Relaxed structures from a DFT study of these cases:
- an O vacancy with 2 N in place of 2 O beside it near the interface of amorphous HfO2 on amorphous In2O3
- an O vacancy near the interface of amorphous HfO2 on amorphous In2O3

They can include metastable forms and reference structures, such as a clean host or a free molecule. Learned potentials proposed many of the starting structures, and made any amorphous part.

A periodic cell (Hf40In52N2O155, charge +4), relaxed in r2SCAN:
249
Lattice="11 0 0 0 11 0 0 0 26.2338" pbc="T T T"
O 10.893 9.5 0.018
Hf 5.315 5.498 0.163
Hf 7.715 8.208 0.283
O 5.82 9.485 0.265
O 10.911 4.596 0.448
O 9.508 7.227 0.366
O 1.089 0.861 0.502
In 9.789 0.212 0.632
O 3.737 6.56 0.637
O 7.702 0.881 0.733
In 1.662 5.785 0.855
O 2.695 3.739 0.971
O 2.797 9.731 1.109
In 0.751 2.879 1.259
In 5.715 0.376 1.38
In 4.322 8.375 1.502
O 3.78 1.329 1.573
O 8.632 9.458 1.72
O 9.899 2.007 1.812
O 6.551 7.52 1.935
In 7.925 2.869 1.964
O 5.536 4.731 1.981
In 10.607 8.454 1.97
O 1.396 7.465 2.245
In 2.119 0.211 2.415
O 6.083 2.101 2.612
In 4.184 3.156 2.635
O 0.99 4.969 2.891
O 8.206 4.693 3.074
O 0.145 10.332 3.079
O 1.358 2.056 3.209
O 5.573 10.213 3.244
In 6.481 5.949 3.393
In 7.376 9.039 3.372
O 4.153 7.605 3.493
In 10.075 5.467 3.566
In 10.312 1.489 3.829
O 9.734 7.569 3.764
In 2.306 6.603 3.902
O 8.267 1.955 4.037
O 3.495 4.561 4.139
In 6.332 0.969 4.496
O 2.63 10.632 4.457
O 4.34 2.018 4.621
In 1.56 3.705 4.556
O 10.414 3.539 4.708
O 6.95 7.511 4.773
In 4.175 9.164 4.899
In 0.732 9.719 5.035
O 7.76 10.351 4.958
In 8.248 3.622 5.349
O 6.353 4.91 5.296
O 2.135 8.198 5.481
O 1.321 5.675 5.594
O 10.662 0.572 5.659
O 9.141 5.56 5.669
In 4.707 3.72 5.79
In 8.839 7.592 5.788
In 3.146 0.971 6.055
O 6.724 2.349 6.187
O 4.995 10.736 6.251
O 1.829 2.712 6.384
O 10.239 9.016 6.476
In 8.879 10.75 6.594
O 4.534 7.955 6.682
In 5.993 6.395 6.769
In 10.771 4.977 6.87
In 2.608 6.879 7.148
O 4.186 5.259 7.222
In 0.319 1.691 7.445
O 9.687 3.17 7.381
O 1.836 0.027 7.492
O 4.17 2.416 7.527
O 7.365 7.837 7.473
In 5.944 1.325 7.791
In 5.588 9.34 7.972
O 7.339 10.74 8.095
O 1.536 5.199 8.164
O 10.101 6.534 8.161
O 10.025 0.25 8.318
In 0.226 9.384 8.406
In 2.952 3.787 8.505
O 7.29 5.114 8.521
O 1.645 7.859 8.905
O 4.692 0.055 9.084
In 8.333 6.973 9.137
In 8.648 3.434 9.195
O 1.459 2.383 9.306
In 2.66 0.583 9.445
O 6.599 2.433 9.51
O 5.035 7.956 9.457
In 0.511 6.077 9.725
O 9.513 8.86 9.677
In 5.993 4.451 9.984
In 8.688 10.855 9.954
O 10.194 4.472 10.103
O 1.107 10.395 10.113
O 4.024 4.606 10.194
O 9.257 1.884 10.623
In 5.567 1.003 10.87
O 6.811 10.272 10.894
In 0.256 2.929 11.069
In 6.034 8.337 11.141
In 1.692 8.772 11.112
O 3.566 1.321 11.235
N 7.722 7.084 11.218
O 7.394 4.288 11.491
O 1.538 4.848 11.457
O 0.281 7.243 11.476
In 9.43 8.209 11.795
N 3.259 7.579 12.047
In 3.473 5.194 12.144
O 9.126 10.258 12.084
In 8.276 2.652 12.439
O 6.647 1.354 12.582
O 0.923 1.728 12.711
O 10.137 3.797 12.907
O 4.538 3.607 13.05
In 0.22 5.566 12.998
In 7.819 5.743 12.956
O 1.146 9.62 12.988
In 3.01 2.175 13.056
O 3.501 8.206 13.075
O 5.805 8.854 13.166
In 7.254 10.449 13.195
O 9.55 6.879 13.539
In 10.525 10.854 13.479
O 9.314 1.557 13.973
O 1.675 3.948 14.145
O 4.04 5.901 14.148
O 7.356 3.652 14.27
O 3.694 0.872 14.48
O 6.512 6.167 14.546
Hf 0.183 2.635 14.578
O 9.18 9.363 14.645
In 2.316 10.274 14.611
Hf 5.429 4.21 14.841
O 0.828 6.356 14.825
Hf 4.931 7.826 14.804
O 7.042 0.253 15.134
O 0.63 0.55 15.137
Hf 10.465 7.876 15.368
Hf 8.037 2.131 15.617
Hf 2.498 5.433 15.568
O 1.274 8.77 15.645
O 4.093 9.588 15.613
O 9.734 3.541 15.694
O 6.579 8.41 15.766
O 3.65 3.751 15.899
Hf 4.996 0.515 16.111
O 5.964 2.475 16.153
O 9.247 6.365 16.303
O 3.488 7.138 16.293
Hf 8.169 9.966 16.528
O 9.244 0.728 16.564
O 0.97 2.459 16.57
Hf 7.279 6.731 16.623
O 5.821 5.225 16.717
O 10.054 9.114 16.993
Hf 0.212 0.742 17.367
Hf 9.431 4.566 17.372
O 1.879 4.996 17.405
Hf 2.283 8.402 17.388
O 6.269 10.571 17.421
O 3.696 0.988 17.513
O 8.075 3.064 17.522
Hf 2.647 3.023 17.653
O 7.84 8.238 17.854
O 1.536 10.281 17.86
Hf 6.314 3.87 18.073
O 0.718 7.357 18.079
O 7.728 5.478 18.329
O 4.488 3.25 18.544
O 10.71 4.354 18.787
O 8.52 10.297 18.776
O 1.586 1.582 18.896
O 10.166 1.468 19.012
Hf 10.023 8.515 18.973
O 3.248 8.934 19.131
Hf 6.601 9.578 19.131
Hf 2.982 0.032 19.371
Hf 1.286 5.735 19.409
O 5.858 7.741 19.428
O 2.201 3.794 19.623
O 3.199 6.213 19.61
O 5.002 10.628 19.895
O 9.046 7.134 19.97
Hf 0.307 2.825 20.137
O 6.128 4.416 20.105
Hf 7.133 6.338 20.34
O 10.518 9.871 20.326
Hf 8.979 0.526 20.404
Hf 4.135 3.545 20.525
O 7.23 1.723 20.559
O 0.485 7.413 20.593
Hf 4.056 7.606 20.589
O 3.695 1.586 20.783
O 7.23 10.143 21.036
O 0.355 4.851 21.164
O 1.986 10.618 21.176
O 9.629 2.398 21.312
O 8.478 5.039 21.312
Hf 5.672 0.676 21.546
O 5.482 6.618 21.64
Hf 7.49 3.393 21.832
Hf 0.877 9.026 21.807
O 3.244 4.632 21.934
Hf 9.907 6.461 21.887
O 1.132 2.375 21.972
O 7.821 7.49 22.046
O 5.411 2.758 22.147
O 2.766 7.935 22.105
O 9.312 0.062 22.366
O 10.016 8.455 22.68
O 4.281 10.808 22.7
Hf 2.525 0.979 22.793
Hf 8.057 9.494 22.896
Hf 1.351 4.366 23.011
O 6.51 4.714 23.2
O 0.577 6.354 23.242
Hf 10.262 1.676 23.273
O 6.789 0.247 23.467
O 8.265 2.704 23.496
Hf 6.614 6.71 23.534
Hf 4.468 4.329 23.565
O 0.843 0.452 23.748
O 6.191 8.741 23.677
O 3.004 2.754 23.778
O 1.162 8.91 23.884
O 10.808 3.545 24.012
O 9.089 6.238 23.96
Hf 2.631 7.228 24.113
O 4.684 6.308 24.221
O 2.565 5.166 24.408
Hf 5.039 10.231 24.54
O 3.157 0.385 24.823
Hf 10.451 7.822 24.761
O 8.581 8.99 24.831
O 3.529 8.86 24.942
O 9.365 1.026 24.994
Hf 7.434 1.705 25.075
In 9.408 4.615 25.262
O 5.487 1.075 25.54
O 4.957 3.787 25.47
Hf 1.79 10.078 25.548
O 6.861 6.554 25.638
O 1.24 7.241 25.654
In 3.515 2.207 25.849
O 7.865 3.502 26.122

A periodic cell (Hf40In52N2O155, charge +4, net moment 2 μB), relaxed in r2SCAN:
249
Lattice="11 0 0 0 11 0 0 0 26.2338" pbc="T T T"
O 10.897 9.508 0.008
Hf 5.342 5.526 0.177
O 5.826 9.514 0.242
Hf 7.711 8.209 0.263
O 9.508 7.233 0.354
O 1.076 0.872 0.499
O 10.896 4.609 0.466
In 9.791 0.221 0.637
O 3.741 6.572 0.597
O 7.7 0.893 0.734
In 1.672 5.785 0.843
O 2.679 3.751 0.967
O 2.804 9.754 1.095
In 0.741 2.885 1.26
In 5.7 0.401 1.362
In 4.314 8.382 1.484
O 3.768 1.352 1.564
O 8.64 9.452 1.701
O 9.885 2.021 1.819
O 6.497 7.512 1.861
In 10.633 8.446 1.947
In 7.912 2.897 1.97
O 5.515 4.751 1.997
O 1.444 7.479 2.213
In 2.114 0.223 2.409
O 6.069 2.119 2.604
In 4.167 3.173 2.635
O 0.995 4.989 2.899
O 8.157 4.722 3.106
O 0.143 10.335 3.055
O 1.351 2.065 3.21
O 5.547 10.236 3.216
In 7.356 9.107 3.317
In 6.395 6.01 3.421
In 10.061 5.46 3.547
O 4.171 7.58 3.479
In 10.294 1.513 3.835
O 9.845 7.564 3.765
In 2.296 6.604 3.896
O 8.246 1.992 4.043
O 3.489 4.571 4.151
O 2.631 10.621 4.442
In 6.314 0.995 4.488
O 4.324 2.035 4.62
In 1.55 3.715 4.564
O 10.403 3.552 4.698
O 6.99 7.593 4.668
In 4.176 9.144 4.885
O 7.762 10.403 4.927
In 0.724 9.705 5.006
In 8.206 3.679 5.324
O 6.319 5.008 5.354
O 2.137 8.195 5.469
O 10.665 0.573 5.644
O 1.327 5.677 5.616
O 9.144 5.575 5.665
In 8.831 7.605 5.717
In 4.709 3.735 5.799
In 3.132 0.969 6.034
O 6.667 2.417 6.175
O 5.007 10.739 6.217
O 1.817 2.709 6.382
O 10.252 9.009 6.462
In 8.891 10.739 6.573
O 4.533 7.929 6.658
In 10.751 4.997 6.883
In 5.97 6.362 6.977
In 2.594 6.864 7.137
O 4.15 5.225 7.277
In 0.305 1.694 7.438
O 9.676 3.178 7.385
O 7.434 7.854 7.373
O 1.831 0.018 7.471
O 4.136 2.383 7.546
In 5.932 1.33 7.77
In 5.651 9.336 7.895
O 7.351 10.769 8.069
O 1.513 5.201 8.182
O 10.074 6.527 8.207
O 10.028 0.24 8.31
In 0.229 9.38 8.394
In 2.929 3.781 8.516
O 7.244 5.143 8.532
O 1.656 7.858 8.943
In 8.28 7.039 9.131
O 4.705 10.989 9.057
In 8.632 3.438 9.193
O 1.452 2.368 9.306
O 5.409 7.771 9.265
In 2.675 0.57 9.399
O 6.584 2.444 9.492
In 0.48 6.069 9.744
O 9.514 8.865 9.686
In 8.686 10.848 9.949
In 5.975 4.457 10.014
O 10.175 4.451 10.121
O 1.12 10.398 10.096
O 4.003 4.611 10.229
O 9.24 1.871 10.616
In 5.585 0.971 10.832
O 6.798 10.226 10.875
In 0.244 2.905 11.063
In 5.954 8.302 11.127
In 1.642 8.771 11.122
O 3.586 1.299 11.187
N 7.694 7.09 11.236
O 1.503 4.847 11.449
O 7.385 4.277 11.499
O 0.268 7.246 11.499
In 9.397 8.2 11.808
N 3.434 7.696 11.965
O 9.116 10.254 12.089
In 3.412 5.068 12.189
In 8.274 2.641 12.44
O 6.649 1.336 12.553
O 0.937 1.718 12.705
O 10.141 3.771 12.908
In 3.026 2.082 13.027
In 0.196 5.555 13.008
In 7.792 5.749 12.955
O 1.161 9.653 12.975
O 4.54 3.523 13.071
O 3.315 8.088 13.135
O 5.786 8.859 13.157
In 7.23 10.43 13.174
In 10.502 10.828 13.505
O 9.535 6.863 13.552
O 9.321 1.548 13.973
O 1.683 3.949 14.12
O 4.024 5.864 14.081
O 7.356 3.637 14.272
O 3.713 0.82 14.473
Hf 0.195 2.629 14.565
O 6.483 6.156 14.551
O 9.19 9.342 14.65
In 2.304 10.262 14.633
Hf 5.428 4.184 14.843
O 0.802 6.322 14.848
Hf 4.931 7.853 14.777
O 7.051 0.238 15.122
O 0.631 0.543 15.137
Hf 10.458 7.849 15.385
Hf 8.044 2.116 15.615
Hf 2.493 5.418 15.556
O 1.268 8.748 15.634
O 9.744 3.526 15.693
O 6.562 8.406 15.748
O 4.067 9.566 15.662
O 3.65 3.74 15.896
Hf 5.006 0.508 16.119
O 5.965 2.455 16.15
O 9.223 6.351 16.303
O 3.498 7.106 16.253
Hf 8.175 9.955 16.526
O 9.252 0.713 16.563
O 0.985 2.454 16.559
Hf 7.257 6.721 16.622
O 5.821 5.197 16.721
O 10.05 9.089 17
Hf 0.221 0.746 17.367
Hf 9.428 4.557 17.365
O 1.888 4.989 17.398
Hf 2.318 8.402 17.36
O 6.282 10.574 17.419
O 3.701 0.987 17.51
O 8.078 3.052 17.517
Hf 2.654 3.02 17.653
O 7.811 8.235 17.836
O 1.545 10.276 17.841
Hf 6.322 3.856 18.083
O 0.748 7.359 18.061
O 7.726 5.471 18.328
O 4.493 3.243 18.546
O 10.715 4.357 18.775
O 8.533 10.283 18.778
O 1.589 1.579 18.894
O 10.168 1.476 19.006
Hf 10.06 8.515 18.983
O 3.257 8.933 19.117
Hf 6.61 9.577 19.13
Hf 2.988 0.03 19.368
Hf 1.295 5.737 19.393
O 5.859 7.744 19.425
O 2.205 3.795 19.619
O 3.209 6.21 19.601
O 5.007 10.631 19.889
O 9.053 7.141 19.956
Hf 0.31 2.832 20.133
O 6.131 4.417 20.107
Hf 7.14 6.341 20.329
O 10.538 9.886 20.326
Hf 8.984 0.531 20.4
Hf 4.14 3.55 20.527
O 7.236 1.732 20.551
O 0.49 7.428 20.569
Hf 4.059 7.606 20.582
O 3.699 1.591 20.778
O 7.236 10.154 21.031
O 0.359 4.86 21.151
O 1.998 10.621 21.173
O 9.634 2.405 21.309
O 8.482 5.045 21.306
Hf 5.677 0.683 21.541
O 5.487 6.617 21.627
Hf 7.494 3.401 21.832
Hf 0.889 9.03 21.805
O 3.251 4.642 21.932
Hf 9.915 6.468 21.878
O 1.137 2.385 21.967
O 7.825 7.5 22.032
O 5.416 2.762 22.145
O 2.773 7.941 22.098
O 9.317 0.072 22.362
O 10.023 8.463 22.666
O 4.285 10.82 22.694
Hf 2.534 0.991 22.788
Hf 8.062 9.504 22.89
Hf 1.358 4.379 23.003
O 6.512 4.72 23.196
O 0.597 6.37 23.216
Hf 10.268 1.687 23.273
O 6.796 0.259 23.464
O 8.274 2.718 23.498
Hf 6.609 6.723 23.513
Hf 4.472 4.344 23.571
O 0.85 0.462 23.745
O 6.193 8.754 23.664
O 3.01 2.767 23.773
O 9.114 6.244 23.944
O 1.166 8.921 23.88
O 10.818 3.558 24.012
Hf 2.637 7.237 24.113
O 4.684 6.328 24.201
O 2.567 5.175 24.406
Hf 5.045 10.246 24.536
Hf 10.455 7.832 24.75
O 3.163 0.404 24.819
O 8.586 8.997 24.818
O 3.529 8.878 24.934
O 9.372 1.036 24.995
Hf 7.442 1.717 25.077
In 9.412 4.629 25.26
O 5.488 1.106 25.527
O 4.955 3.821 25.482
Hf 1.791 10.099 25.536
O 6.885 6.553 25.6
O 1.234 7.236 25.642
In 3.516 2.232 25.842
O 7.864 3.518 26.124

A periodic cell (Hf40In52N2O155, charge +3, net moment 1 μB), relaxed in r2SCAN:
249
Lattice="11 0 0 0 11 0 0 0 26.2338" pbc="T T T"
O 10.886 9.498 0.011
Hf 7.7 8.162 0.233
Hf 5.44 5.545 0.254
O 9.505 7.204 0.333
O 5.816 9.501 0.255
O 1.05 0.853 0.529
O 10.902 4.584 0.451
In 9.801 0.22 0.635
O 3.769 6.514 0.56
O 7.704 0.87 0.738
In 1.704 5.732 0.745
O 2.67 3.709 0.977
O 2.784 9.728 1.1
In 0.729 2.88 1.316
In 5.695 0.377 1.372
In 4.284 8.337 1.443
O 3.759 1.319 1.576
O 6.412 7.301 1.675
O 8.63 9.388 1.685
O 9.874 1.999 1.857
In 10.67 8.392 1.917
In 7.898 2.872 1.992
O 5.515 4.673 2.037
O 1.482 7.393 2.151
In 2.102 0.193 2.423
O 6.065 2.068 2.625
In 4.155 3.127 2.658
O 0.989 4.899 2.881
O 8.147 4.698 3.124
O 0.15 10.271 3.063
O 1.343 2.018 3.243
O 5.566 10.209 3.232
In 7.409 9.181 3.319
In 6.352 6.003 3.423
O 4.214 7.529 3.449
In 10.075 5.404 3.545
In 2.311 6.532 3.845
O 9.952 7.513 3.755
In 10.279 1.477 3.876
O 8.23 1.969 4.063
O 3.471 4.553 4.158
In 6.308 0.978 4.532
O 7.07 7.597 4.528
O 2.651 10.591 4.46
O 4.319 2.031 4.638
In 1.537 3.674 4.593
O 10.389 3.506 4.716
In 4.192 9.099 4.87
In 0.748 9.651 5.014
O 7.806 10.408 4.963
In 8.181 3.676 5.313
O 6.3 5.045 5.38
O 2.18 8.128 5.381
O 1.276 5.647 5.592
O 10.686 0.526 5.671
O 9.145 5.542 5.654
In 8.875 7.575 5.651
In 4.707 3.735 5.814
In 3.15 0.938 6.061
O 6.649 2.443 6.192
O 5.057 10.747 6.197
O 1.824 2.649 6.387
O 10.307 8.947 6.478
In 8.951 10.66 6.623
O 4.555 7.944 6.673
In 10.715 4.959 6.907
In 5.949 6.351 7.063
In 2.549 6.795 7.067
O 7.48 7.873 7.22
O 4.107 5.225 7.259
O 9.681 3.119 7.41
In 0.328 1.647 7.48
O 1.869 10.984 7.508
O 4.157 2.38 7.562
In 5.954 1.343 7.799
In 5.723 9.335 7.856
O 7.393 10.789 8.088
O 1.462 5.083 8.165
O 9.992 6.459 8.257
O 10.097 0.152 8.372
In 0.287 9.3 8.467
In 2.936 3.748 8.559
O 7.229 5.129 8.574
O 1.665 7.734 8.777
O 4.736 10.936 9.046
In 8.172 7.119 9.088
In 8.661 3.465 9.211
O 5.84 7.692 9.191
O 1.476 2.298 9.337
In 2.691 0.496 9.45
O 6.604 2.408 9.547
In 0.5 6.058 9.72
O 9.47 8.816 9.693
In 8.682 10.826 9.982
In 5.98 4.389 10.08
O 10.223 4.428 10.139
O 4.021 4.659 10.183
O 1.275 10.178 10.162
O 9.256 1.863 10.615
In 5.604 0.87 10.85
O 6.772 10.097 10.895
In 0.294 2.922 11.083
O 3.624 1.289 11.201
In 5.754 8.207 11.198
N 7.687 7.027 11.313
In 1.898 8.662 11.34
O 7.492 4.384 11.478
O 1.579 4.822 11.478
O 0.35 7.22 11.475
In 9.504 8.168 11.784
N 3.691 7.677 11.907
In 3.494 5.41 12.119
O 9.145 10.213 12.073
In 8.297 2.659 12.414
O 6.722 1.298 12.518
O 0.982 1.77 12.72
O 10.124 3.825 12.929
In 3.066 2.23 12.998
O 4.536 3.707 13.003
In 0.282 5.556 13.025
O 1.032 9.587 13.017
In 7.89 5.698 13.131
O 3.517 8.309 13.236
O 6.086 8.704 13.226
In 7.291 10.383 13.201
O 9.599 6.903 13.547
In 10.475 10.843 13.545
O 9.315 1.576 13.963
O 7.349 3.693 14.229
O 1.637 4.006 14.187
O 4.05 5.906 14.207
O 3.708 0.88 14.419
In 2.35 10.235 14.508
Hf 0.198 2.647 14.584
O 6.512 6.182 14.614
Hf 4.881 7.872 14.742
O 9.15 9.383 14.66
Hf 5.393 4.251 14.846
O 0.815 6.392 14.871
O 7.027 0.281 15.122
O 0.65 0.567 15.132
Hf 10.469 7.907 15.392
Hf 8.026 2.152 15.604
Hf 2.493 5.474 15.587
O 9.725 3.567 15.683
O 1.257 8.83 15.652
O 4.06 9.627 15.662
O 6.543 8.464 15.835
O 3.633 3.762 15.898
Hf 4.974 0.531 16.094
O 5.956 2.507 16.129
O 9.197 6.41 16.3
O 3.469 7.162 16.327
O 9.228 0.764 16.548
Hf 8.141 9.992 16.532
O 0.955 2.477 16.577
Hf 7.214 6.784 16.647
O 5.782 5.242 16.748
O 10.06 9.2 16.995
Hf 0.197 0.751 17.355
Hf 9.412 4.604 17.35
O 1.873 5.006 17.418
Hf 2.281 8.451 17.361
O 6.258 10.633 17.434
O 3.681 1.019 17.505
O 8.063 3.096 17.502
Hf 2.637 3.042 17.655
O 7.886 8.279 17.884
O 1.515 10.314 17.898
O 0.699 7.386 18.038
Hf 6.299 3.882 18.073
O 7.711 5.498 18.335
O 4.475 3.264 18.558
O 10.691 4.38 18.77
O 8.498 10.359 18.777
O 1.578 1.616 18.901
O 10.16 1.496 19.01
Hf 10.011 8.546 18.951
O 3.248 8.975 19.116
Hf 6.592 9.623 19.13
Hf 2.969 0.07 19.367
Hf 1.273 5.764 19.381
O 5.86 7.768 19.373
O 2.191 3.824 19.636
O 3.186 6.236 19.596
O 4.99 10.657 19.908
O 9.069 7.133 19.957
Hf 0.296 2.857 20.129
O 6.123 4.433 20.107
Hf 7.146 6.361 20.298
O 10.497 9.894 20.322
Hf 8.977 0.558 20.406
Hf 4.127 3.581 20.538
Hf 4.048 7.644 20.541
O 7.224 1.755 20.571
O 0.497 7.446 20.556
O 3.687 1.621 20.792
O 7.222 10.176 21.04
O 0.337 4.877 21.151
O 1.971 10.66 21.177
O 9.626 2.427 21.317
O 8.464 5.067 21.311
Hf 5.664 0.71 21.552
O 5.481 6.649 21.57
Hf 7.474 3.428 21.841
Hf 0.879 9.047 21.782
Hf 9.923 6.476 21.861
O 1.129 2.409 21.972
O 3.244 4.671 21.956
O 7.818 7.527 22.023
O 2.784 7.994 22.071
O 5.402 2.781 22.159
O 9.313 0.092 22.375
O 10.023 8.474 22.656
O 4.273 10.85 22.712
Hf 2.519 1.014 22.797
Hf 8.063 9.518 22.885
Hf 1.357 4.399 23.002
O 6.482 4.746 23.185
O 0.66 6.412 23.171
Hf 10.262 1.716 23.275
Hf 6.535 6.761 23.448
O 6.791 0.284 23.483
O 8.26 2.749 23.514
Hf 4.46 4.361 23.606
O 6.178 8.791 23.656
O 0.843 0.503 23.771
O 3.011 2.78 23.788
O 9.205 6.241 23.923
O 1.161 8.956 23.862
O 10.808 3.587 24.002
O 4.628 6.376 24.113
Hf 2.626 7.25 24.071
O 2.536 5.181 24.449
Hf 5.032 10.264 24.544
Hf 10.458 7.837 24.725
O 3.154 0.418 24.843
O 8.58 8.991 24.809
O 3.517 8.888 24.933
O 9.373 1.062 25.005
Hf 7.442 1.724 25.084
In 9.398 4.643 25.265
O 5.485 1.119 25.549
O 4.964 3.867 25.515
O 6.918 6.53 25.485
Hf 1.781 10.102 25.534
O 1.232 7.257 25.622
In 3.532 2.245 25.856
O 7.854 3.529 26.152

A periodic cell (Hf40In52N2O155, charge +2), relaxed in r2SCAN:
249
Lattice="11 0 0 0 11 0 0 0 26.2338" pbc="T T T"
O 10.898 9.509 0.002
Hf 5.391 5.539 0.2
Hf 7.709 8.199 0.237
O 5.837 9.524 0.236
O 9.515 7.223 0.337
O 10.904 4.603 0.427
O 1.062 0.872 0.518
In 9.804 0.227 0.644
O 3.765 6.558 0.577
O 7.705 0.893 0.743
In 1.691 5.763 0.775
O 2.671 3.737 0.972
O 2.803 9.749 1.101
In 0.726 2.897 1.29
In 5.698 0.403 1.362
In 4.319 8.374 1.466
O 3.762 1.346 1.569
O 8.644 9.427 1.689
O 6.464 7.456 1.791
O 9.872 2.024 1.85
In 10.651 8.417 1.923
In 7.898 2.906 1.987
O 5.516 4.736 2.017
O 1.464 7.431 2.168
In 2.104 0.212 2.419
O 6.062 2.105 2.618
In 4.165 3.162 2.645
O 0.971 4.935 2.872
O 0.143 10.305 3.035
O 8.141 4.736 3.109
O 1.333 2.042 3.22
O 5.543 10.231 3.213
In 7.373 9.151 3.304
In 6.353 6.031 3.448
O 4.198 7.554 3.464
In 10.058 5.449 3.559
In 2.303 6.562 3.849
O 9.942 7.564 3.792
In 10.27 1.519 3.873
O 8.222 2.018 4.068
O 3.475 4.573 4.144
In 6.29 0.995 4.522
O 2.611 10.607 4.468
O 4.296 2.042 4.634
In 1.546 3.689 4.565
O 7.056 7.617 4.596
O 10.399 3.543 4.726
In 4.165 9.122 4.886
O 7.778 10.435 4.926
In 0.693 9.647 4.983
In 8.155 3.695 5.348
O 6.293 5.059 5.409
O 2.141 8.151 5.392
O 9.132 5.563 5.634
O 1.296 5.654 5.582
O 10.659 0.54 5.653
In 8.842 7.589 5.727
In 4.699 3.743 5.818
In 3.112 0.944 6.074
O 6.619 2.432 6.199
O 4.998 10.745 6.213
O 1.785 2.643 6.358
O 10.274 8.99 6.484
In 8.903 10.696 6.604
O 4.527 7.935 6.653
In 10.716 4.949 6.857
In 2.566 6.801 7.054
In 5.925 6.359 7.154
O 4.089 5.217 7.269
O 7.46 7.862 7.334
O 9.622 3.148 7.378
In 0.285 1.685 7.462
O 4.105 2.392 7.553
O 1.806 10.99 7.562
In 5.894 1.337 7.811
In 5.652 9.332 7.916
O 1.46 5.106 8.146
O 7.338 10.786 8.053
O 10.007 6.465 8.185
O 10.039 0.234 8.352
In 0.279 9.407 8.454
In 2.923 3.763 8.599
O 7.21 5.123 8.584
O 1.688 7.787 8.772
O 4.659 10.967 9.062
In 8.6 3.438 9.203
In 8.25 7.1 9.16
O 5.573 7.676 9.2
O 1.419 2.322 9.329
In 2.639 0.538 9.507
O 6.545 2.419 9.539
O 9.56 8.89 9.644
In 0.42 5.989 9.689
In 8.623 10.845 9.96
In 5.955 4.409 10.099
O 10.159 4.407 10.128
O 3.997 4.705 10.183
O 1.306 10.146 10.288
O 9.199 1.886 10.617
O 6.726 10.178 10.82
In 5.553 0.916 10.894
In 2.104 8.383 10.856
In 0.224 2.89 11.101
O 3.578 1.408 11.201
N 7.799 7.267 11.241
In 5.869 8.25 11.197
O 0.425 7.196 11.374
O 7.419 4.352 11.518
O 1.564 4.756 11.471
In 9.654 8.301 11.783
N 3.733 7.667 11.935
O 9.118 10.33 12.014
In 3.47 5.394 12.144
In 8.246 2.685 12.467
O 6.692 1.29 12.551
O 0.908 1.635 12.705
O 10.166 3.762 12.907
In 7.82 5.926 12.887
O 4.517 3.697 13.003
In 0.256 5.541 12.987
In 2.999 2.253 13.055
O 3.4 8.324 13.225
O 5.978 8.816 13.248
In 7.31 10.389 13.231
O 0.457 9.125 13.388
O 9.627 6.889 13.463
In 10.46 10.934 13.458
O 9.281 1.589 13.999
O 1.66 3.914 14.158
O 4.046 5.914 14.208
O 7.307 3.603 14.276
O 3.619 0.806 14.387
O 6.545 6.173 14.51
In 2.289 10.112 14.453
Hf 0.173 2.62 14.601
O 8.938 9.428 14.609
Hf 4.857 7.9 14.723
Hf 5.419 4.251 14.817
O 0.845 6.387 14.805
O 0.648 0.514 15.117
Hf 10.568 8.059 15.128
O 6.971 0.328 15.151
Hf 7.995 2.16 15.643
Hf 2.495 5.48 15.584
O 4.056 9.619 15.639
O 9.743 3.576 15.686
O 1.359 8.784 15.746
O 6.497 8.437 15.835
O 3.628 3.763 15.893
Hf 4.941 0.505 16.07
O 5.933 2.523 16.208
O 9.245 6.429 16.236
O 3.471 7.133 16.362
Hf 7.276 6.77 16.541
Hf 8.121 9.991 16.479
O 9.224 0.755 16.557
O 0.948 2.432 16.577
O 5.811 5.264 16.679
O 10.084 9.225 16.875
Hf 0.198 0.694 17.34
Hf 9.443 4.652 17.322
O 1.837 4.998 17.406
O 6.216 10.595 17.412
O 3.669 1.016 17.501
O 8.086 3.136 17.513
Hf 2.303 8.388 17.461
Hf 2.628 3.038 17.637
O 7.904 8.273 17.846
O 1.526 10.274 17.946
Hf 6.292 3.898 18.018
O 0.694 7.39 18.144
O 7.706 5.531 18.285
O 4.464 3.29 18.545
O 10.681 4.373 18.788
Hf 9.946 8.55 18.837
O 8.493 10.345 18.759
O 1.583 1.605 18.9
O 10.176 1.453 19.012
Hf 6.584 9.625 19.109
O 3.292 8.974 19.189
Hf 2.977 0.073 19.364
Hf 1.257 5.748 19.419
O 5.878 7.782 19.427
O 2.188 3.816 19.636
O 3.185 6.241 19.576
O 9.123 7.099 19.919
O 5.016 10.716 19.876
Hf 0.298 2.836 20.116
O 6.148 4.424 20.079
Hf 7.177 6.348 20.256
O 10.481 9.821 20.281
Hf 8.985 0.534 20.395
Hf 4.132 3.583 20.517
O 7.243 1.742 20.571
Hf 4.072 7.596 20.582
O 0.562 7.366 20.68
O 3.68 1.629 20.802
O 7.223 10.175 21.032
O 0.335 4.846 21.181
O 1.964 10.656 21.181
O 9.627 2.413 21.308
O 8.465 5.068 21.316
Hf 5.672 0.715 21.535
O 5.52 6.585 21.595
Hf 7.49 3.417 21.824
Hf 0.872 9.035 21.767
O 3.246 4.671 21.945
Hf 9.929 6.474 21.861
O 1.12 2.389 21.978
O 7.84 7.535 21.987
O 5.415 2.79 22.139
O 2.815 7.962 22.111
O 9.342 0.067 22.358
O 10.033 8.467 22.667
O 4.287 10.839 22.697
Hf 2.523 1.001 22.787
Hf 8.069 9.506 22.87
Hf 1.354 4.383 23.015
O 6.517 4.71 23.23
Hf 10.27 1.698 23.266
O 0.583 6.358 23.266
O 6.804 0.266 23.48
O 8.274 2.721 23.497
Hf 6.624 6.721 23.457
Hf 4.475 4.36 23.58
O 6.199 8.757 23.655
O 0.854 0.489 23.782
O 3.01 2.78 23.779
O 9.098 6.253 23.922
O 1.176 8.937 23.856
O 10.808 3.563 24.015
Hf 2.657 7.252 24.096
O 4.688 6.349 24.162
O 2.564 5.187 24.431
Hf 5.055 10.256 24.527
Hf 10.469 7.83 24.728
O 3.169 0.409 24.829
O 8.593 8.999 24.805
O 3.54 8.887 24.938
O 9.378 1.047 25.004
Hf 7.451 1.718 25.076
In 9.394 4.642 25.243
O 5.492 1.121 25.533
O 4.948 3.848 25.502
Hf 1.791 10.097 25.526
O 6.905 6.553 25.552
O 1.256 7.282 25.639
In 3.517 2.24 25.844
O 7.857 3.528 26.135
